Relaxed structures from a DFT study of a vacancy of Zr in ZrSiO4 (I41/amd)

They can include metastable forms, forms that only their symmetry keeps from distorting, and reference structures, such as a clean host or a free molecule. Many lattices were held, and may come from another functional. Learned potentials proposed many of the starting structures, and made any amorphous part.

A supercell with the defect (120 O, 30 Si and 29 Zr atoms, charge -4), relaxed in r2SCAN:
179
Lattice="-9.9342 3.3114 -8.982 3.3114 9.9342 8.982 9.9342 -3.3114 -8.982" pbc="T T T"
O 0.005 0.545 -16.828
Si 0.001 1.679 -15.718
O -1.216 1.66 -14.623
O 1.218 1.666 -14.619
Zr -3.306 1.634 -14.216
O 3.373 -0.396 -13.747
O -0.022 3.751 -13.16
Zr 0.004 1.643 -12.726
O -4.527 1.677 -12.288
O -2.085 1.657 -12.301
O 2.095 1.684 -12.282
O 2.066 4.909 -11.697
Zr 6.634 -1.661 -11.234
Si -3.3 1.658 -11.226
Si 3.317 1.702 -11.209
Zr 0.021 4.973 -11.233
O -0.002 0.434 -10.786
O -6.619 2.871 -10.826
O -0.017 2.873 -10.802
O 3.315 6.934 -10.392
O 3.316 0.448 -10.17
O -3.263 2.886 -10.166
O 3.314 2.9 -10.121
Si -0.004 1.659 -9.724
Si 6.623 1.656 -9.733
Zr -3.312 4.967 -9.736
Zr 3.313 5.103 -9.658
O 5.39 -1.658 -9.295
O 7.815 -1.631 -9.323
O 1.194 4.942 -9.324
O 5.43 4.942 -9.323
O -5.392 4.957 -9.303
O -1.232 4.977 -9.303
O 1.216 1.649 -8.654
O 5.407 1.649 -8.658
O -1.217 1.658 -8.647
O 1.111 8.283 -8.621
Si 6.619 -1.651 -8.231
Zr -3.321 1.654 -8.227
Zr 3.31 1.665 -8.24
Si -6.618 4.97 -8.235
Si -0.005 4.964 -8.235
O 3.314 -0.438 -7.821
O -3.306 3.751 -7.809
O 3.306 6.078 -7.846
O -3.317 6.183 -7.809
O 3.314 3.635 -7.7
O 6.632 -0.424 -7.165
O 0.001 3.735 -7.172
O 6.613 3.736 -7.165
O -6.625 6.2 -7.172
O -6.598 3.775 -7.144
O -0.025 6.16 -7.144
O 6.648 6.161 -7.143
Zr 0.137 8.277 -6.809
Zr -0.007 1.657 -6.724
Zr 6.623 1.656 -6.732
Si 3.31 4.944 -6.736
Si -3.312 4.967 -6.735
O 2.082 1.614 -6.297
O 4.541 1.608 -6.301
O -4.555 1.657 -6.347
O -2.103 1.661 -6.298
O 8.705 1.703 -6.301
O -4.519 8.274 -6.297
O -2.068 8.277 -6.347
O 1.967 8.274 -6.076
O 4.656 8.283 -6.075
O -2.095 4.946 -5.661
O 8.717 4.95 -5.665
O -4.528 4.989 -5.661
O 2.093 4.956 -5.636
O 4.528 4.963 -5.641
Si -3.357 1.66 -5.258
Si -3.265 8.274 -5.258
Si 3.313 1.646 -5.241
Si 9.932 1.666 -5.241
Zr -6.628 4.956 -5.233
Zr 0.005 4.978 -5.233
Zr 6.617 4.989 -5.234
Si 3.311 8.278 -5.244
O -0.011 0.445 -4.815
O 6.636 0.435 -4.813
O 0 2.876 -4.836
O 6.609 2.877 -4.813
O -0.061 7.019 -4.765
O 6.682 7.033 -4.769
O -6.623 7.058 -4.836
O -0.059 9.524 -4.77
O 3.313 0.43 -4.166
O -3.36 2.882 -4.181
O 3.333 2.872 -4.178
O 9.933 2.881 -4.166
O -3.263 7.053 -4.181
O -3.282 9.495 -4.185
O 3.312 7.058 -4.12
O 3.311 9.499 -4.121
Si -0.006 1.669 -3.736
Si 6.622 1.656 -3.743
Zr -3.311 4.967 -3.743
Zr 3.308 4.98 -3.744
Zr 9.947 4.97 -3.741
Si -6.617 8.265 -3.736
Si -0.014 8.272 -3.748
Si 6.637 8.285 -3.748
O -1.226 4.918 -3.305
O 1.217 4.938 -3.3
O 7.838 4.946 -3.306
O -5.397 5.016 -3.305
O 5.396 4.967 -3.319
O 5.401 1.642 -2.673
O -1.259 1.717 -2.72
O 1.245 1.714 -2.715
O 7.844 1.669 -2.673
O -5.364 8.217 -2.72
O 1.211 8.268 -2.671
O 5.412 8.289 -2.671
O -1.221 8.279 -2.649
O 7.843 8.278 -2.649
Zr 3.29 1.65 -2.251
Zr -3.323 8.284 -2.252
Zr 3.311 8.278 -2.262
Si -0.006 4.92 -2.227
Si 6.611 4.965 -2.244
O 3.328 3.75 -1.82
O -3.333 3.75 -1.824
O 9.93 3.751 -1.845
O -3.29 6.184 -1.824
O 3.313 6.188 -1.803
O 9.924 6.185 -1.849
O -3.302 10.372 -1.849
O 6.574 3.737 -1.185
O -0.005 6.175 -1.188
O 6.579 6.196 -1.188
O 0.043 10.361 -1.188
O -0.002 3.723 -1.139
Zr -0.001 8.272 -0.761
Zr 6.624 8.285 -0.761
Zr -0.002 1.519 -0.676
Si 3.315 4.963 -0.742
Si 9.912 4.969 -0.749
Si -3.29 11.588 -0.749
O 2.117 1.681 -0.342
O -2.079 8.281 -0.313
O 2.091 8.271 -0.322
O 4.532 8.286 -0.322
O 8.603 4.967 0.215
O -1.981 11.59 0.215
O -2.096 4.973 0.323
O 2.096 4.974 0.328
O 4.528 4.965 0.335
O -4.423 11.585 0.361
Zr 0.001 4.957 0.742
Si 3.311 8.279 0.749
Zr 6.632 4.968 0.755
Si -3.308 8.274 0.751
O -0.003 7.061 1.161
O 6.616 7.063 1.168
O 0.007 9.494 1.168
O -0.002 2.987 1.282
O 3.318 7.058 1.818
O 9.909 7.084 1.839
O 3.304 9.499 1.819
Si -0.005 8.274 2.238
Si 6.627 8.283 2.238
Zr -3.448 11.592 2.173
Zr 3.318 4.966 2.258
O 1.229 5.009 2.685
O 1.221 8.277 3.299
O 5.402 8.28 3.299
O 7.84 8.296 3.317
Zr 3.311 8.278 3.758
O 3.322 6.178 4.167
O -0.029 10.373 4.797
Zr 6.61 8.275 5.241
O 2.091 8.278 5.617
O 4.532 8.278 5.616
Si 3.311 8.278 6.739
O 3.308 9.623 7.571
